Relaxed crystal structures

Sr2AlSbO5 (I4/mmm), relaxed in r2SCAN:
{"group": "I4/mmm", "cell": {"a": 7.153, "c": 11.058}, "sites": [["Sr", "8h", 0.2427, 0.2427, 0], ["Al", "4d", 0, 0.5, 0.25], ["Sb", "4e", 0, 0, 0.3081], ["O", "2a", 0, 0, 0], ["O", "2b", 0, 0, 0.5], ["O", "16n", 0, 0.3039, 0.3488]]}

Sr2AlSbO5 (P212121), relaxed in r2SCAN:
{"group": "P2_12_12_1", "cell": {"a": 5.775, "b": 15.06, "c": 6.111}, "sites": [["Sr", "4a", 0.4884, 0.1574, 0.3421], ["Sr", "4a", 0.5149, 0.3962, 0.2737], ["Al", "4a", 1.0105, 0.2693, 0.1665], ["Sb", "4a", -0.005, 0.0203, 0.2142], ["O", "4a", 0.7424, 0.2475, 0.0262], ["O", "4a", 0.0661, 0.215, 0.4129], ["O", "4a", -0.0018, 0.3839, 0.2427], ["O", "4a", 0.7471, -0.0309, 0.9446], ["O", "4a", 0.2473, -0.0242, -0.0672]]}

Sr2AlSbO5 (P4/nmm), relaxed in r2SCAN:
{"group": "P4/nmm", "origin": 1, "cell": {"a": 7.242, "c": 5.539}, "sites": [["Sr", "4e", 0.25, 0.25, 0.5], ["Al", "2a", 0, 0, 0], ["Sb", "2c", 0, 0.5, 0.1174], ["O", "2c", 0, 0.5, 0.4796], ["O", "8i", 0, 0.1947, 0.195]]}

Sr2AlSbO5 (P21/c), relaxed in r2SCAN:
{"group": "P2_1/c", "cell": {"a": 7.258, "b": 7.227, "c": 10.916, "beta": 92.11}, "sites": [["Sr", "4e", 0.0519, 0.95, 0.2397], ["Sr", "4e", 0.4355, 0.5727, 0.2552], ["Al", "4e", 0.7185, 0.2556, 0.0009], ["Sb", "4e", 0.246, 0.275, 0.0502], ["O", "4e", 0.2364, 0.2497, 0.2289], ["O", "4e", 0.8508, 0.1738, 0.1259], ["O", "4e", 0.5133, 0.3231, 0.0762], ["O", "4e", 0.8137, 0.4575, 0.9299], ["O", "4e", 0.6649, 0.1199, 0.8728]]}

Sr2AlSbO5 (Pna21), relaxed in r2SCAN:
{"group": "Pna2_1", "cell": {"a": 10.767, "b": 7.103, "c": 7.321}, "sites": [["Sr", "4a", 0.9784, 0.049, 0.95], ["Sr", "4a", -0.0044, 0.4447, 0.5718], ["Al", "4a", 0.7485, 0.7352, 0.2418], ["Sb", "4a", 0.7907, 0.2433, 0.2814], ["O", "4a", 0.9715, 0.2501, 0.2443], ["O", "4a", 0.8887, 0.8413, 0.1896], ["O", "4a", 0.7869, 0.5152, 0.3525], ["O", "4a", 0.6717, 0.6645, 0.0342], ["O", "4a", 0.6298, 0.8493, 0.3603]]}

Sr2AlSbO5 (Pbcm), relaxed in r2SCAN:
{"group": "Pbcm", "cell": {"a": 6.762, "b": 6.822, "c": 10.951}, "sites": [["Sr", "4c", 0.2218, 0.25, 0], ["Sr", "4d", 0.0833, 0.5878, 0.25], ["Al", "4c", 0.7352, 0.25, 0], ["Sb", "4d", 0.4242, 0.0102, 0.25], ["O", "4d", 0.2539, 0.2451, 0.25], ["O", "8e", 0.1125, 0.607, 0.5945], ["O", "8e", 0.4058, 0.603, 0.1036]]}

Sr2AlSbO5 (P21), relaxed in r2SCAN:
{"group": "P2_1", "cell": {"a": 7.042, "b": 5.401, "c": 7.136, "beta": 89.87}, "sites": [["Sr", "2a", 0.3963, 0.487, 0.1783], ["Sr", "2a", 0.824, 0.4963, 0.5726], ["Al", "2a", 0.1294, 0.0301, 0.962], ["Sb", "2a", 0.3366, 0.478, 0.668], ["O", "2a", 0.3197, -0.0762, 0.1038], ["O", "2a", -0.0474, 0.8028, 0.9232], ["O", "2a", 0.2417, 0.1339, 0.753], ["O", "2a", 0.1527, 0.5054, 0.4655], ["O", "2a", 0.5049, 0.2835, 0.5042]]}

Sr2AlSbO5 (Pc), relaxed in r2SCAN:
{"group": "Pc", "cell": {"a": 7.285, "b": 6.992, "c": 5.694, "beta": 82.7}, "sites": [["Sb", "2a", 0.342, 0.3357, 0.595], ["Sr", "2a", 0.5576, 0.1912, 0.05], ["Al", "2a", 0.0213, 0.1314, -0.0427], ["Sr", "2a", 0.8427, 0.326, 0.5016], ["O", "2a", 0.2577, 0.1886, 0.9015], ["O", "2a", 0.9553, -0.0252, 0.7364], ["O", "2a", 0.8771, 0.3321, -0.0557], ["O", "2a", 0.5449, 0.1577, 0.5021], ["O", "2a", 0.5043, 0.4896, 0.7696]]}

Sr2AlSbO5 (Pca21), relaxed in r2SCAN:
{"group": "Pca2_1", "cell": {"a": 5.685, "b": 7.023, "c": 14.449}, "sites": [["Sr", "4a", 0.8474, 0.1902, 0.2788], ["Sr", "4a", 0.1687, 0.3299, 0.9205], ["Al", "4a", 0.6654, 0.1298, 0.0107], ["Sb", "4a", 0.358, 0.3355, 0.172], ["O", "4a", 0.6462, 0.1862, 0.1291], ["O", "4a", 0.4399, 0.9676, 0.9783], ["O", "4a", 0.6253, 0.3302, 0.9395], ["O", "4a", 0.2918, 0.1567, 0.2723], ["O", "4a", 0.5599, 0.4836, 0.2551]]}

Sr2AlSbO5 (Pca21), relaxed in r2SCAN:
{"group": "Pca2_1", "cell": {"a": 7.003, "b": 14.429, "c": 5.622}, "sites": [["Sr", "4a", 0.0639, 0.076, 0.252], ["Sr", "4a", 0.9331, 0.4294, 0.9261], ["Al", "4a", 0.8869, 0.1576, 0.7568], ["Sb", "4a", 0.0946, 0.3167, 0.4382], ["O", "4a", 0.9535, 0.2738, 0.7478], ["O", "4a", 0.7485, 0.1243, 0.5075], ["O", "4a", 0.083, 0.0796, 0.757], ["O", "4a", 0.91, 0.4146, 0.385], ["O", "4a", 0.2478, 0.3967, 0.6459]]}

Sr2BiAlO5 (Pc), relaxed in r2SCAN:
{"group": "Pc", "cell": {"a": 7.412, "b": 7.042, "c": 5.642, "beta": 84.57}, "sites": [["Bi", "2a", 0.342, 0.3404, 0.595], ["Sr", "2a", 0.566, 0.1911, 0.0551], ["Al", "2a", 0.0319, 0.1324, -0.0019], ["Sr", "2a", 0.8316, 0.3347, 0.5206], ["O", "2a", 0.258, 0.2104, 0.9455], ["O", "2a", 0.9789, -0.0475, 0.7929], ["O", "2a", 0.8821, 0.3242, -0.0394], ["O", "2a", 0.5519, 0.1498, 0.5218], ["O", "2a", 0.5219, 0.4946, 0.7827]]}

Sr2BiAlO5 (P21), relaxed in r2SCAN:
{"group": "P2_1", "cell": {"a": 7.073, "b": 5.525, "c": 7.269, "beta": 90.77}, "sites": [["Bi", "2a", 0.3737, 0.583, 0.2871], ["Sr", "2a", 0.8183, 0.5745, 0.522], ["Al", "2a", 0.135, 0.005, 0.99], ["Sr", "2a", 0.3352, 0.5603, 0.7644], ["O", "2a", 0.3071, 0.9467, 0.1695], ["O", "2a", 0.0384, 0.7127, 0.9324], ["O", "2a", 0.2677, 0.1127, 0.8037], ["O", "2a", 0.1485, 0.5707, 0.4743], ["O", "2a", 0.5024, 0.2985, 0.5058]]}

Sr2AlSbO5 (P-1), relaxed in r2SCAN:
{"group": "P-1", "cell": {"a": 5.748, "b": 7.256, "c": 14.315, "alpha": 103.06, "beta": 90.25, "gamma": 90.18}, "sites": [["Sr", "2i", 0.2401, 0.0417, 0.1484], ["Sr", "2i", 0.2482, 0.0935, 0.4296], ["Sr", "2i", 0.2514, 0.6577, 0.9243], ["Sr", "2i", 0.2582, 0.2061, 0.7131], ["Al", "2i", 0.2493, 0.223, 0.9571], ["Al", "2i", 0.2507, 0.5889, 0.1368], ["Sb", "2i", 0.2471, 0.6165, 0.3889], ["Sb", "2i", 0.2523, 0.7141, 0.6649], ["O", "2i", 0.0032, 0.7981, 0.4282], ["O", "2i", 0.0029, 0.6905, 0.0924], ["O", "2i", 0.0145, 0.9017, 0.7124], ["O", "2i", 0.2443, 0.9851, 0.9498], ["O", "2i", 0.2448, 0.5588, 0.7582], ["O", "2i", 0.2507, 0.3446, 0.0821], ["O", "2i", 0.257, 0.6713, 0.2591], ["O", "2i", 0.4913, 0.7989, 0.4307], ["O", "2i", 0.5038, 0.1025, 0.2863], ["O", "2i", 0.4981, 0.6913, 0.0921]]}
